Relaxed structures: P4/nmm WO3(001) on P-3m1 SrMg2As2(0001)

3 cells of WO3(001) on 5 of SrMg2As2(0001), with [110] along [1-100]; the film is strained by +1.7% and −2.2% in the plane and +0.1% along its normal. The learned potential PET-MAD placed the film on the substrate, for up to three pairs of terminations. DFT then relaxed up to 6 Å on each side of the interface, with the rest of the substrate held and the rest of the film rigid, and the same atoms of each slab alone.

The interface (30 As, 30 Mg, 108 O, 15 Sr and 36 W atoms), relaxed in r2SCAN+rVV10:
219
Lattice="0 7.6245 0 -11.0049 -3.8122 0 0 0 60.48" pbc="T T F"
Mg -8.808 -2.538 7.337
Mg -6.607 1.274 7.337
Mg -2.205 1.274 7.337
Mg -4.406 5.087 7.337
Mg -0.004 5.087 7.337
As -6.606 -1.269 7.924
As -8.807 2.544 7.924
As -4.405 2.544 7.924
As -0.003 2.544 7.924
As -2.204 6.356 7.924
Sr -11.004 -3.808 9.934
Sr -8.803 0.004 9.934
Sr -4.401 0.004 9.934
Sr -6.602 3.816 9.934
Sr -2.2 3.816 9.934
As -8.804 -2.542 11.853
As -6.603 1.271 11.853
As -2.201 1.271 11.853
As -4.402 5.083 11.853
As 0 5.083 11.853
Mg -6.603 -1.271 12.66
Mg -8.804 2.542 12.66
Mg -4.402 2.542 12.66
Mg 0 2.542 12.66
Mg -2.201 6.354 12.66
Mg -8.804 -2.542 14.558
Mg -6.603 1.271 14.558
Mg -2.201 1.271 14.558
Mg -4.402 5.083 14.558
Mg 0 5.083 14.558
As -6.603 -1.271 15.365
As -8.804 2.542 15.365
As -4.402 2.542 15.365
As 0 2.542 15.365
As -2.201 6.354 15.365
Sr -8.804 0 17.304
Sr -4.402 0 17.304
Sr 0 0 17.304
Sr -6.603 3.812 17.304
Sr -2.201 3.812 17.304
As -8.804 -2.542 19.242
As -6.603 1.271 19.242
As -2.201 1.271 19.242
As -4.402 5.083 19.242
As 0 5.083 19.242
Mg -6.603 -1.271 20.049
Mg -8.804 2.542 20.049
Mg -4.402 2.542 20.049
Mg 0 2.542 20.049
Mg -2.201 6.354 20.049
Mg -8.804 -2.542 21.947
Mg -6.603 1.271 21.947
Mg -2.201 1.271 21.947
Mg -4.402 5.083 21.947
Mg 0 5.083 21.947
As -10.999 -1.266 22.736
As -8.794 2.544 22.739
As -4.414 2.544 22.739
As -2.209 6.358 22.736
As -6.604 -1.266 22.751
Sr -8.766 0.031 24.747
Sr -4.435 0.032 24.747
Sr -10.973 3.793 24.667
Sr -2.229 3.792 24.667
Sr -6.6 3.821 24.781
As -8.818 -2.523 26.644
As -2.163 1.216 26.558
As -0.029 5.027 26.553
As -4.381 5.105 26.644
As -6.594 1.384 26.797
Mg -0.035 2.528 27.298
Mg -2.172 6.34 27.295
Mg -6.611 -1.206 27.456
Mg -8.971 2.604 27.581
Mg -4.242 2.609 27.589
O -9.965 2.729 29.325
O -3.221 2.762 29.321
O -6.598 -1.142 29.395
W -10.249 2.677 31.039
O -1.019 2.695 30.984
W -2.922 2.777 31.034
O -1.146 6.566 31.001
W -6.586 -1.062 31.122
O -8.486 -1.061 31.284
O -4.684 -1.112 31.259
O -10.302 0.794 31.323
O -2.914 0.821 31.346
O -2.864 4.658 31.333
O -10.259 -2.993 31.361
O -6.556 0.837 31.35
O -8.391 2.685 31.385
O -4.776 2.748 31.399
O -6.612 4.604 31.408
W -10.284 -1.133 31.696
W -2.891 6.586 31.694
W -6.586 2.747 31.776
O -6.577 -1.087 33.312
O -10.301 2.718 33.296
O -2.861 2.731 33.294
O -10.358 -1.08 33.423
O -2.833 6.56 33.423
O -6.592 2.709 33.497
W -6.585 -0.976 35.072
W -10.258 2.834 35.052
W -2.912 2.835 35.05
O -10.265 -3.015 35.308
O -8.421 -1.198 35.337
O -4.749 -1.163 35.349
O -6.597 0.798 35.308
O -8.418 2.649 35.349
O -4.752 2.614 35.337
O -1.081 2.649 35.349
O -2.928 4.61 35.308
O -1.084 6.426 35.337
O -10.232 0.794 35.38
O -2.895 0.794 35.38
O -6.563 4.607 35.38
W -10.251 -0.982 35.599
W -2.914 -0.982 35.599
W -6.582 2.831 35.599
O -6.577 -1.066 37.238
O -10.246 2.746 37.238
O -2.909 2.746 37.238
O -10.249 -1.064 37.364
O -6.58 2.748 37.364
O -2.912 6.56 37.364
W -6.588 -0.983 39.006
W -10.256 2.829 39.006
W -2.92 2.829 39.006
O -10.265 -3.015 39.233
O -6.597 0.798 39.233
O -2.928 4.61 39.233
O -8.421 -1.198 39.263
O -4.749 -1.163 39.274
O -10.232 0.794 39.306
O -2.895 0.794 39.306
O -8.418 2.649 39.274
O -4.752 2.614 39.263
O -1.081 2.649 39.274
O -6.563 4.607 39.306
O -1.084 6.426 39.263
W -10.251 -0.982 39.525
W -2.914 -0.982 39.525
W -6.582 2.831 39.525
O -6.577 -1.066 41.164
O -10.246 2.746 41.164
O -2.909 2.746 41.164
O -10.249 -1.064 41.29
O -6.58 2.748 41.29
O -2.912 6.56 41.29
W -6.588 -0.983 42.932
W -10.256 2.829 42.932
W -2.92 2.829 42.932
O -10.265 -3.015 43.159
O -8.421 -1.198 43.189
O -4.749 -1.163 43.2
O -10.232 0.794 43.232
O -6.597 0.798 43.159
O -2.895 0.794 43.232
O -8.418 2.649 43.2
O -4.752 2.614 43.189
O -1.081 2.649 43.2
O -6.563 4.607 43.232
O -2.928 4.61 43.159
O -1.084 6.426 43.189
W -10.251 -0.982 43.45
W -2.914 -0.982 43.45
W -6.582 2.831 43.45
O -6.577 -1.066 45.09
O -10.246 2.746 45.09
O -2.909 2.746 45.09
O -10.249 -1.064 45.215
O -6.58 2.748 45.215
O -2.912 6.56 45.215
W -6.588 -0.983 46.858
W -10.256 2.829 46.858
W -2.92 2.829 46.858
O -10.265 -3.015 47.085
O -8.421 -1.198 47.114
O -4.749 -1.163 47.126
O -6.597 0.798 47.085
O -8.418 2.649 47.126
O -4.752 2.614 47.114
O -1.081 2.649 47.126
O -2.928 4.61 47.085
O -1.084 6.426 47.114
O -10.232 0.794 47.157
O -2.895 0.794 47.157
O -6.563 4.607 47.157
W -10.251 -0.982 47.376
W -2.914 -0.982 47.376
W -6.582 2.831 47.376
O -6.594 -1.085 49.016
O -10.262 2.727 49.016
O -2.925 2.727 49.016
O -10.245 -1.104 49.132
O -6.576 2.708 49.132
O -2.908 6.52 49.132
W -6.586 -1.022 50.737
W -10.254 2.79 50.737
W -2.917 2.79 50.737
O -10.286 -3.074 51.11
O -6.618 0.739 51.11
O -2.95 4.551 51.11
O -8.366 -1.225 51.222
O -4.797 -1.154 51.207
O -10.214 0.803 51.171
O -2.877 0.803 51.171
O -4.698 2.588 51.222
O -8.466 2.658 51.207
O -1.129 2.658 51.207
O -6.545 4.615 51.171
O -1.029 6.4 51.222
W -10.247 -1.004 51.45
W -2.911 -1.004 51.45
W -6.579 2.808 51.45
O -10.255 -1.093 53.136
O -6.587 2.719 53.136
O -2.918 6.531 53.136

The strained slab of P4/nmm WO3(001) alone (108 O and 36 W atoms), relaxed in r2SCAN+rVV10:
144
Lattice="0 7.6245 0 -11.0049 -3.8122 0 0 0 38.4" pbc="T T F"
O -6.585 -1.007 7.328
O -10.254 2.64 7.339
O -2.908 2.805 7.326
W -6.571 -0.91 9.012
W -10.257 2.532 9.023
W -2.9 2.903 9.01
O -4.698 -1.221 9.256
O -8.466 -0.963 9.264
O -10.366 0.726 9.29
O -6.457 0.896 9.289
O -8.361 2.585 9.262
O -1.028 2.603 9.256
O -4.793 2.837 9.262
O -2.795 4.71 9.285
O -1.123 6.644 9.273
O -10.124 -3.027 9.39
O -3.028 0.838 9.37
O -6.705 4.651 9.373
W -10.238 -1.259 9.731
W -2.923 -0.928 9.726
W -6.589 2.885 9.727
O -6.572 -1.046 11.328
O -10.242 2.711 11.335
O -2.903 2.767 11.328
O -10.251 -1.134 11.455
O -6.585 2.797 11.453
O -2.923 6.609 11.452
W -6.579 -0.954 13.076
W -10.248 2.856 13.08
W -2.911 2.859 13.075
O -10.259 -2.992 13.335
O -6.591 0.82 13.335
O -2.923 4.632 13.335
O -8.415 -1.176 13.364
O -4.743 -1.141 13.376
O -10.226 0.817 13.407
O -2.889 0.817 13.407
O -4.746 2.637 13.364
O -8.412 2.672 13.376
O -1.075 2.672 13.376
O -6.558 4.629 13.407
O -1.078 6.449 13.364
W -10.245 -0.959 13.626
W -2.908 -0.959 13.626
W -6.576 2.853 13.626
O -6.571 -1.044 15.266
O -10.24 2.768 15.266
O -2.903 2.768 15.266
O -10.243 -1.042 15.391
O -6.574 2.771 15.391
O -2.906 6.583 15.391
W -6.582 -0.961 17.033
W -10.25 2.852 17.033
W -2.914 2.852 17.033
O -10.259 -2.992 17.261
O -8.415 -1.176 17.29
O -4.743 -1.141 17.302
O -10.226 0.817 17.333
O -6.591 0.82 17.261
O -2.889 0.817 17.333
O -4.746 2.637 17.29
O -8.412 2.672 17.302
O -1.075 2.672 17.302
O -6.558 4.629 17.333
O -2.923 4.632 17.261
O -1.078 6.449 17.29
W -10.245 -0.959 17.552
W -2.908 -0.959 17.552
W -6.576 2.853 17.552
O -6.571 -1.044 19.191
O -10.24 2.768 19.191
O -2.903 2.768 19.191
O -10.243 -1.042 19.317
O -6.574 2.771 19.317
O -2.906 6.583 19.317
W -6.582 -0.961 20.959
W -10.25 2.852 20.959
W -2.914 2.852 20.959
O -10.259 -2.992 21.186
O -8.415 -1.176 21.216
O -4.743 -1.141 21.227
O -6.591 0.82 21.186
O -4.746 2.637 21.216
O -8.412 2.672 21.227
O -1.075 2.672 21.227
O -2.923 4.632 21.186
O -1.078 6.449 21.216
O -10.226 0.817 21.259
O -2.889 0.817 21.259
O -6.558 4.629 21.259
W -10.245 -0.959 21.477
W -2.908 -0.959 21.477
W -6.576 2.853 21.477
O -6.571 -1.044 23.117
O -10.24 2.768 23.117
O -2.903 2.768 23.117
O -10.243 -1.042 23.243
O -6.574 2.771 23.243
O -2.906 6.583 23.243
W -6.582 -0.961 24.885
W -10.25 2.852 24.885
W -2.914 2.852 24.885
O -10.259 -2.992 25.112
O -8.415 -1.176 25.141
O -6.591 0.82 25.112
O -4.746 2.637 25.141
O -2.923 4.632 25.112
O -1.078 6.449 25.141
O -4.743 -1.141 25.153
O -10.226 0.817 25.185
O -2.889 0.817 25.185
O -8.412 2.672 25.153
O -1.075 2.672 25.153
O -6.558 4.629 25.185
W -10.245 -0.959 25.403
W -2.908 -0.959 25.403
W -6.576 2.853 25.403
O -6.588 -1.063 27.043
O -10.256 2.75 27.043
O -2.919 2.75 27.043
O -10.239 -1.082 27.159
O -6.57 2.731 27.159
O -2.902 6.543 27.159
W -6.58 -1 28.764
W -10.248 2.812 28.764
W -2.912 2.812 28.764
O -10.28 -3.051 29.137
O -6.612 0.761 29.137
O -2.944 4.573 29.137
O -8.36 -1.202 29.249
O -4.791 -1.132 29.235
O -10.208 0.826 29.198
O -2.871 0.826 29.198
O -4.692 2.61 29.249
O -8.46 2.68 29.235
O -1.123 2.68 29.235
O -6.539 4.638 29.198
O -1.023 6.423 29.249
W -10.241 -0.982 29.477
W -2.905 -0.982 29.477
W -6.573 2.831 29.477
O -10.249 -1.071 31.163
O -6.581 2.742 31.163
O -2.912 6.554 31.163
